Relaxed structures from a DFT study of Mo((CH3)3CNH)N adsorbed on Mo/N-terminated β-Mo2N(001)

They can include metastable forms and reference structures, such as a clean host or a free molecule. Learned potentials proposed many of the starting structures, and made any amorphous part.

A slab (C4H10Mo73N38), relaxed in rev-vdW-DF2 with the first 72 atoms held:
125
Lattice="12.0037 0 0 -3.0009 9.0027 0 0 0 30" pbc="T T F"
Mo 1.511 1.5 6
Mo 7.512 1.5 6
Mo -1.49 4.501 6
Mo 4.511 4.501 6
Mo 1.51 7.502 6
Mo 7.512 7.502 6
N 0.01 0 6.094
N 6.012 0 6.094
N 3.011 3.001 6.094
N 9.013 3.001 6.094
N 0.01 6.002 6.094
N 6.012 6.002 6.094
Mo 4.511 1.5 6.189
Mo 10.513 1.5 6.189
Mo 1.511 4.501 6.189
Mo 7.512 4.501 6.189
Mo -1.49 7.502 6.189
Mo 4.511 7.502 6.189
Mo 3.011 0 7.997
Mo 9.013 0 7.997
Mo 0.01 3.001 7.997
Mo 6.012 3.001 7.997
Mo 3.011 6.002 7.997
Mo 9.013 6.002 7.997
N 1.511 1.5 8.091
N 7.512 1.5 8.091
N -1.49 4.501 8.091
N 4.511 4.501 8.091
N 1.51 7.502 8.091
N 7.512 7.502 8.091
Mo 0.01 0 8.185
Mo 6.012 0 8.185
Mo 3.011 3.001 8.185
Mo 9.013 3.001 8.185
Mo 0.01 6.002 8.185
Mo 6.012 6.002 8.185
Mo 4.511 1.5 9.993
Mo 10.513 1.5 9.993
Mo 1.511 4.501 9.993
Mo 7.512 4.501 9.993
Mo -1.49 7.502 9.993
Mo 4.511 7.502 9.993
N 3.011 0 10.088
N 9.013 0 10.088
N 0.01 3.001 10.088
N 6.012 3.001 10.088
N 3.011 6.002 10.088
N 9.013 6.002 10.088
Mo 1.511 1.5 10.182
Mo 7.512 1.5 10.182
Mo -1.49 4.501 10.182
Mo 4.511 4.501 10.182
Mo 1.51 7.502 10.182
Mo 7.512 7.502 10.182
Mo 0.01 0 11.99
Mo 6.012 0 11.99
Mo 3.011 3.001 11.99
Mo 9.013 3.001 11.99
Mo 0.01 6.002 11.99
Mo 6.012 6.002 11.99
N 4.511 1.5 12.084
N 10.513 1.5 12.084
N 1.511 4.501 12.084
N 7.512 4.501 12.084
N -1.49 7.502 12.084
N 4.511 7.502 12.084
Mo 3.011 0 12.178
Mo 9.013 0 12.178
Mo 0.01 3.001 12.178
Mo 6.012 3.001 12.178
Mo 3.011 6.002 12.178
Mo 9.013 6.002 12.178
N 0.015 6 14.046
N 6.006 5.985 14.039
N 6.003 0.013 14.061
N 3.003 3.011 14.066
N 9.03 2.985 14.053
Mo 1.518 7.5 14.082
Mo 7.5 7.477 14.117
N -2.996 8.994 14.05
Mo 1.488 1.518 14.158
Mo 7.481 1.486 14.17
Mo 10.586 1.551 14.228
Mo -1.47 4.502 14.154
Mo 4.502 4.541 14.181
Mo 7.541 4.472 14.246
Mo 4.496 7.472 14.23
Mo 4.524 1.516 14.256
Mo 1.49 4.482 14.26
Mo -1.499 7.495 14.254
Mo 0.061 0.013 16.05
Mo 2.987 0.032 15.958
Mo 0.017 3.011 15.987
Mo 6.028 3.007 16.002
Mo 9.049 2.987 16.037
Mo -0.045 5.953 16.044
Mo 9.031 6.004 15.963
Mo 3.016 2.966 16.056
Mo 6.001 5.926 16.136
Mo 3.039 6.148 16.09
N 1.358 7.535 16.147
Mo 3.109 8.926 16.13
Mo 6.024 8.995 16.059
N 7.607 7.489 16.233
N 7.514 1.561 16.307
N 4.456 4.465 16.306
N 1.494 1.536 16.355
N 10.502 4.466 16.36
N 3.394 7.553 17.66
Mo 5.179 7.612 17.927
H 5.66 3.14 18.168
N 6.344 5.941 18.349
H 7.345 6.194 18.414
H 7.434 3.464 18.511
C 6.412 3.501 18.917
H 3.932 4.789 18.875
C 6.049 4.914 19.395
H 6.339 2.768 19.736
C 4.563 4.959 19.76
H 4.286 5.934 20.194
H 7.978 5.2 20.383
H 4.334 4.18 20.503
C 6.904 5.251 20.626
H 6.678 6.267 20.983
H 6.707 4.545 21.445

A slab (C4H10Mo73N38), relaxed in rev-vdW-DF2 with the first 72 atoms held:
125
Lattice="12.0037 0 0 -3.0009 9.0027 0 0 0 30" pbc="T T F"
Mo 1.511 1.5 6
Mo 7.512 1.5 6
Mo -1.49 4.501 6
Mo 4.511 4.501 6
Mo 1.51 7.502 6
Mo 7.512 7.502 6
N 0.01 0 6.094
N 6.012 0 6.094
N 3.011 3.001 6.094
N 9.013 3.001 6.094
N 0.01 6.002 6.094
N 6.012 6.002 6.094
Mo 4.511 1.5 6.189
Mo 10.513 1.5 6.189
Mo 1.511 4.501 6.189
Mo 7.512 4.501 6.189
Mo -1.49 7.502 6.189
Mo 4.511 7.502 6.189
Mo 3.011 0 7.997
Mo 9.013 0 7.997
Mo 0.01 3.001 7.997
Mo 6.012 3.001 7.997
Mo 3.011 6.002 7.997
Mo 9.013 6.002 7.997
N 1.511 1.5 8.091
N 7.512 1.5 8.091
N -1.49 4.501 8.091
N 4.511 4.501 8.091
N 1.51 7.502 8.091
N 7.512 7.502 8.091
Mo 0.01 0 8.185
Mo 6.012 0 8.185
Mo 3.011 3.001 8.185
Mo 9.013 3.001 8.185
Mo 0.01 6.002 8.185
Mo 6.012 6.002 8.185
Mo 4.511 1.5 9.993
Mo 10.513 1.5 9.993
Mo 1.511 4.501 9.993
Mo 7.512 4.501 9.993
Mo -1.49 7.502 9.993
Mo 4.511 7.502 9.993
N 3.011 0 10.088
N 9.013 0 10.088
N 0.01 3.001 10.088
N 6.012 3.001 10.088
N 3.011 6.002 10.088
N 9.013 6.002 10.088
Mo 1.511 1.5 10.182
Mo 7.512 1.5 10.182
Mo -1.49 4.501 10.182
Mo 4.511 4.501 10.182
Mo 1.51 7.502 10.182
Mo 7.512 7.502 10.182
Mo 0.01 0 11.99
Mo 6.012 0 11.99
Mo 3.011 3.001 11.99
Mo 9.013 3.001 11.99
Mo 0.01 6.002 11.99
Mo 6.012 6.002 11.99
N 4.511 1.5 12.084
N 10.513 1.5 12.084
N 1.511 4.501 12.084
N 7.512 4.501 12.084
N -1.49 7.502 12.084
N 4.511 7.502 12.084
Mo 3.011 0 12.178
Mo 9.013 0 12.178
Mo 0.01 3.001 12.178
Mo 6.012 3.001 12.178
Mo 3.011 6.002 12.178
Mo 9.013 6.002 12.178
N 5.997 0.013 14.022
N 2.996 3.019 14.036
N 6.012 6.005 14.039
N 0.015 0.004 14.054
N 9.021 2.992 14.055
Mo 4.533 4.497 14.079
N 0.009 6.007 14.058
Mo 1.518 7.53 14.138
Mo 7.493 7.493 14.147
Mo 1.501 1.514 14.152
Mo 7.512 1.469 14.158
Mo 10.541 1.53 14.248
Mo -1.478 4.494 14.165
Mo 1.441 4.455 14.233
Mo 4.494 1.515 14.261
Mo 7.498 4.497 14.251
Mo -1.484 7.513 14.265
Mo 4.534 7.528 14.252
Mo 0.012 0.01 16.049
Mo 2.982 0.003 15.978
Mo -0.005 3.006 15.987
Mo 2.961 2.979 16.03
Mo 5.993 3.01 15.971
Mo 9.002 3.045 16.041
Mo 9.032 6.002 15.967
Mo 6.048 0.037 16.131
Mo -0.019 5.997 16.056
Mo 3.092 6.084 16.109
Mo 5.924 8.905 16.056
N 4.48 4.457 16.189
Mo 6.017 6.053 16.221
N 1.476 1.512 16.344
N 7.547 1.543 16.269
N 1.444 7.533 16.259
N 7.572 7.508 16.28
N -1.489 4.497 16.358
Mo 4.295 7.33 17.914
H 6.382 2.876 18.12
N 5.708 6.242 18.165
N 2.989 8.987 18.37
H 4.654 2.347 18.456
H 2.038 8.609 18.513
H 8.271 1.399 18.793
C 5.67 2.438 18.869
C 6.191 1.079 19.368
C 7.682 1.195 19.701
H 5.653 3.191 19.672
H 8.058 0.261 20.15
H 4.326 0.647 20.424
H 7.855 2.013 20.416
C 5.407 0.7 20.635
H 2.736 8.721 21.006
H 5.561 1.442 21.432

A slab (C4H10Mo73N38), relaxed in rev-vdW-DF2 with the first 72 atoms held:
125
Lattice="12.0037 0 0 -3.0009 9.0027 0 0 0 30" pbc="T T F"
Mo 1.511 1.5 6
Mo 7.512 1.5 6
Mo -1.49 4.501 6
Mo 4.511 4.501 6
Mo 1.51 7.502 6
Mo 7.512 7.502 6
N 0.01 0 6.094
N 6.012 0 6.094
N 3.011 3.001 6.094
N 9.013 3.001 6.094
N 0.01 6.002 6.094
N 6.012 6.002 6.094
Mo 4.511 1.5 6.189
Mo 10.513 1.5 6.189
Mo 1.511 4.501 6.189
Mo 7.512 4.501 6.189
Mo -1.49 7.502 6.189
Mo 4.511 7.502 6.189
Mo 3.011 0 7.997
Mo 9.013 0 7.997
Mo 0.01 3.001 7.997
Mo 6.012 3.001 7.997
Mo 3.011 6.002 7.997
Mo 9.013 6.002 7.997
N 1.511 1.5 8.091
N 7.512 1.5 8.091
N -1.49 4.501 8.091
N 4.511 4.501 8.091
N 1.51 7.502 8.091
N 7.512 7.502 8.091
Mo 0.01 0 8.185
Mo 6.012 0 8.185
Mo 3.011 3.001 8.185
Mo 9.013 3.001 8.185
Mo 0.01 6.002 8.185
Mo 6.012 6.002 8.185
Mo 4.511 1.5 9.993
Mo 10.513 1.5 9.993
Mo 1.511 4.501 9.993
Mo 7.512 4.501 9.993
Mo -1.49 7.502 9.993
Mo 4.511 7.502 9.993
N 3.011 0 10.088
N 9.013 0 10.088
N 0.01 3.001 10.088
N 6.012 3.001 10.088
N 3.011 6.002 10.088
N 9.013 6.002 10.088
Mo 1.511 1.5 10.182
Mo 7.512 1.5 10.182
Mo -1.49 4.501 10.182
Mo 4.511 4.501 10.182
Mo 1.51 7.502 10.182
Mo 7.512 7.502 10.182
Mo 0.01 0 11.99
Mo 6.012 0 11.99
Mo 3.011 3.001 11.99
Mo 9.013 3.001 11.99
Mo 0.01 6.002 11.99
Mo 6.012 6.002 11.99
N 4.511 1.5 12.084
N 10.513 1.5 12.084
N 1.511 4.501 12.084
N 7.512 4.501 12.084
N -1.49 7.502 12.084
N 4.511 7.502 12.084
Mo 3.011 0 12.178
Mo 9.013 0 12.178
Mo 0.01 3.001 12.178
Mo 6.012 3.001 12.178
Mo 3.011 6.002 12.178
Mo 9.013 6.002 12.178
N 3.009 3.002 14.048
N 9.004 3.01 14.02
N 5.995 6.012 14.048
N -2.993 8.998 14.032
N 6.012 0.004 14.058
Mo 1.509 1.475 14.1
Mo 7.537 1.508 14.15
N 0.019 5.991 14.051
Mo 7.522 7.526 14.143
Mo 4.498 4.509 14.162
Mo 10.504 4.476 14.152
Mo 1.558 4.551 14.235
Mo 1.525 7.494 14.162
Mo 4.468 7.476 14.244
Mo 4.504 1.501 14.265
Mo 10.506 1.497 14.251
Mo 7.504 4.523 14.258
Mo -1.488 7.502 14.252
Mo 3.023 0.003 15.971
Mo 3.026 3.027 16.047
Mo 5.979 3.005 15.969
Mo 0.015 6.039 16.04
Mo 3.006 6.005 15.988
Mo 6.001 5.998 16.038
Mo 9.007 5.994 15.983
Mo 5.976 0.005 16.055
Mo 9.107 0.112 16.086
Mo -0.074 2.898 16.096
Mo 8.985 3.023 16.134
Mo 11.982 0.012 16.212
N 1.571 1.501 16.218
N 7.452 1.512 16.265
N -1.47 4.546 16.26
N 4.5 4.526 16.348
N 7.486 7.466 16.269
N 1.518 7.495 16.354
Mo 10.583 1.585 17.902
N 11.767 0.268 18.18
H 8.688 5.736 18.157
N 8.908 2.906 18.359
H 8.152 2.213 18.487
H 6.679 4.416 18.654
H -1.669 5.197 18.716
C 9.279 5.295 19
C 8.667 3.952 19.402
C 7.157 4.123 19.607
H 9.191 6.031 19.813
H 6.695 3.183 19.947
H 6.94 4.902 20.353
H 10.415 3.385 20.578
C 9.325 3.481 20.71
H 8.925 2.499 21.006
H 9.138 4.191 21.53

A slab (C4H10Mo73N38), relaxed in rev-vdW-DF2 with the first 72 atoms held:
125
Lattice="12.0037 0 0 -3.0009 9.0027 0 0 0 30" pbc="T T F"
Mo 1.511 1.5 6
Mo 7.512 1.5 6
Mo -1.49 4.501 6
Mo 4.511 4.501 6
Mo 1.51 7.502 6
Mo 7.512 7.502 6
N 0.01 0 6.094
N 6.012 0 6.094
N 3.011 3.001 6.094
N 9.013 3.001 6.094
N 0.01 6.002 6.094
N 6.012 6.002 6.094
Mo 4.511 1.5 6.189
Mo 10.513 1.5 6.189
Mo 1.511 4.501 6.189
Mo 7.512 4.501 6.189
Mo -1.49 7.502 6.189
Mo 4.511 7.502 6.189
Mo 3.011 0 7.997
Mo 9.013 0 7.997
Mo 0.01 3.001 7.997
Mo 6.012 3.001 7.997
Mo 3.011 6.002 7.997
Mo 9.013 6.002 7.997
N 1.511 1.5 8.091
N 7.512 1.5 8.091
N -1.49 4.501 8.091
N 4.511 4.501 8.091
N 1.51 7.502 8.091
N 7.512 7.502 8.091
Mo 0.01 0 8.185
Mo 6.012 0 8.185
Mo 3.011 3.001 8.185
Mo 9.013 3.001 8.185
Mo 0.01 6.002 8.185
Mo 6.012 6.002 8.185
Mo 4.511 1.5 9.993
Mo 10.513 1.5 9.993
Mo 1.511 4.501 9.993
Mo 7.512 4.501 9.993
Mo -1.49 7.502 9.993
Mo 4.511 7.502 9.993
N 3.011 0 10.088
N 9.013 0 10.088
N 0.01 3.001 10.088
N 6.012 3.001 10.088
N 3.011 6.002 10.088
N 9.013 6.002 10.088
Mo 1.511 1.5 10.182
Mo 7.512 1.5 10.182
Mo -1.49 4.501 10.182
Mo 4.511 4.501 10.182
Mo 1.51 7.502 10.182
Mo 7.512 7.502 10.182
Mo 0.01 0 11.99
Mo 6.012 0 11.99
Mo 3.011 3.001 11.99
Mo 9.013 3.001 11.99
Mo 0.01 6.002 11.99
Mo 6.012 6.002 11.99
N 4.511 1.5 12.084
N 10.513 1.5 12.084
N 1.511 4.501 12.084
N 7.512 4.501 12.084
N -1.49 7.502 12.084
N 4.511 7.502 12.084
Mo 3.011 0 12.178
Mo 9.013 0 12.178
Mo 0.01 3.001 12.178
Mo 6.012 3.001 12.178
Mo 3.011 6.002 12.178
Mo 9.013 6.002 12.178
N 3.011 3.004 14.045
N 9.022 3.017 14.034
N 6.019 0.014 14.053
Mo 1.501 1.506 14.076
Mo 7.525 1.532 14.143
N 0.022 5.994 14.063
N 5.993 6.016 14.057
N -2.981 8.99 14.059
Mo 10.529 1.532 14.233
Mo -1.482 4.465 14.162
Mo 4.499 4.495 14.17
Mo 7.488 4.536 14.243
Mo 1.527 7.479 14.155
Mo 4.441 7.453 14.227
Mo 7.545 7.517 14.164
Mo 4.513 1.5 14.254
Mo 1.528 4.517 14.26
Mo -1.513 7.478 14.263
Mo 3.046 3.036 16.04
Mo 6.013 3.007 15.982
Mo 3.01 5.999 15.985
Mo 5.989 6.025 16.041
Mo 9.012 6.005 15.99
Mo 0.041 8.978 15.955
Mo 2.953 8.965 16.047
Mo 9.009 0.016 16.072
Mo 11.908 0.065 16.128
N 1.651 1.458 16.141
Mo -0.021 2.86 16.088
Mo 8.986 3.059 16.135
Mo -0.005 6.029 16.06
N 7.42 1.48 16.247
N -1.461 4.527 16.292
N 4.511 4.538 16.347
N 7.52 7.436 16.323
N 1.514 7.46 16.356
N -0.369 1.447 17.667
Mo 9.868 1.394 17.966
H 6.125 3.542 18.112
N 8.922 3.232 18.333
H 9.677 3.905 18.527
H 6.587 1.85 18.622
H 7.48 5.49 18.723
C 6.527 2.901 18.935
C 7.879 3.455 19.38
C 7.76 4.958 19.649
H 5.782 2.98 19.742
H 8.716 5.374 20.006
H 6.992 5.164 20.41
H 8.395 1.63 20.473
C 8.327 2.719 20.656
H 9.315 3.077 20.984
H 7.613 2.869 21.48

A slab (C4H10Mo73N38), relaxed in rev-vdW-DF2 with the first 72 atoms held:
125
Lattice="12.0037 0 0 -3.0009 9.0027 0 0 0 30" pbc="T T F"
Mo 1.511 1.5 6
Mo 7.512 1.5 6
Mo -1.49 4.501 6
Mo 4.511 4.501 6
Mo 1.51 7.502 6
Mo 7.512 7.502 6
N 0.01 0 6.094
N 6.012 0 6.094
N 3.011 3.001 6.094
N 9.013 3.001 6.094
N 0.01 6.002 6.094
N 6.012 6.002 6.094
Mo 4.511 1.5 6.189
Mo 10.513 1.5 6.189
Mo 1.511 4.501 6.189
Mo 7.512 4.501 6.189
Mo -1.49 7.502 6.189
Mo 4.511 7.502 6.189
Mo 3.011 0 7.997
Mo 9.013 0 7.997
Mo 0.01 3.001 7.997
Mo 6.012 3.001 7.997
Mo 3.011 6.002 7.997
Mo 9.013 6.002 7.997
N 1.511 1.5 8.091
N 7.512 1.5 8.091
N -1.49 4.501 8.091
N 4.511 4.501 8.091
N 1.51 7.502 8.091
N 7.512 7.502 8.091
Mo 0.01 0 8.185
Mo 6.012 0 8.185
Mo 3.011 3.001 8.185
Mo 9.013 3.001 8.185
Mo 0.01 6.002 8.185
Mo 6.012 6.002 8.185
Mo 4.511 1.5 9.993
Mo 10.513 1.5 9.993
Mo 1.511 4.501 9.993
Mo 7.512 4.501 9.993
Mo -1.49 7.502 9.993
Mo 4.511 7.502 9.993
N 3.011 0 10.088
N 9.013 0 10.088
N 0.01 3.001 10.088
N 6.012 3.001 10.088
N 3.011 6.002 10.088
N 9.013 6.002 10.088
Mo 1.511 1.5 10.182
Mo 7.512 1.5 10.182
Mo -1.49 4.501 10.182
Mo 4.511 4.501 10.182
Mo 1.51 7.502 10.182
Mo 7.512 7.502 10.182
Mo 0.01 0 11.99
Mo 6.012 0 11.99
Mo 3.011 3.001 11.99
Mo 9.013 3.001 11.99
Mo 0.01 6.002 11.99
Mo 6.012 6.002 11.99
N 4.511 1.5 12.084
N 10.513 1.5 12.084
N 1.511 4.501 12.084
N 7.512 4.501 12.084
N -1.49 7.502 12.084
N 4.511 7.502 12.084
Mo 3.011 0 12.178
Mo 9.013 0 12.178
Mo 0.01 3.001 12.178
Mo 6.012 3.001 12.178
Mo 3.011 6.002 12.178
Mo 9.013 6.002 12.178
N 5.996 0.021 14.048
N 9.027 2.991 14.046
N 5.998 6.011 14.044
N -2.977 8.983 14.043
Mo 7.54 1.504 14.126
N 3.009 3.004 14.052
Mo 4.509 4.532 14.128
N 0.01 5.998 14.055
Mo 7.497 7.491 14.135
Mo 1.514 1.487 14.159
Mo 4.455 1.457 14.248
Mo -1.493 4.479 14.156
Mo 7.521 4.507 14.242
Mo 1.494 7.516 14.153
Mo 4.51 7.524 14.247
Mo 10.514 1.474 14.254
Mo 1.51 4.5 14.258
Mo -1.446 7.532 14.265
Mo 3.027 0.014 15.979
Mo 9.018 0 15.975
Mo 0.017 3.008 15.984
Mo 2.985 3.009 16.044
Mo 0.067 6.006 16.047
Mo 3.014 6.013 15.976
Mo 3.022 8.965 16.036
Mo 0.012 0.037 16.052
Mo 5.995 2.995 16.145
Mo 8.918 3.076 16.108
Mo 6.095 5.91 16.1
Mo 9.05 6.032 16.068
N 7.511 7.541 16.242
N 7.533 1.44 16.261
N 1.527 1.501 16.338
N -1.425 4.483 16.273
N 4.443 4.541 16.264
N 1.508 7.523 16.351
Mo 7.511 4.495 17.83
N 6.236 3.247 18.086
H -2.518 8.699 18.198
N 9.099 5.88 18.306
H 9.872 5.198 18.393
H 7.772 8.231 18.643
H -0.621 7.28 18.741
C 8.814 8.272 18.985
C 9.339 6.89 19.381
C -1.16 6.982 19.66
H 8.882 8.974 19.83
H -0.761 6.011 19.995
H -0.94 7.728 20.438
H 7.51 6.385 20.455
C 8.595 6.426 20.645
H 8.934 5.421 20.939
H 8.773 7.11 21.489
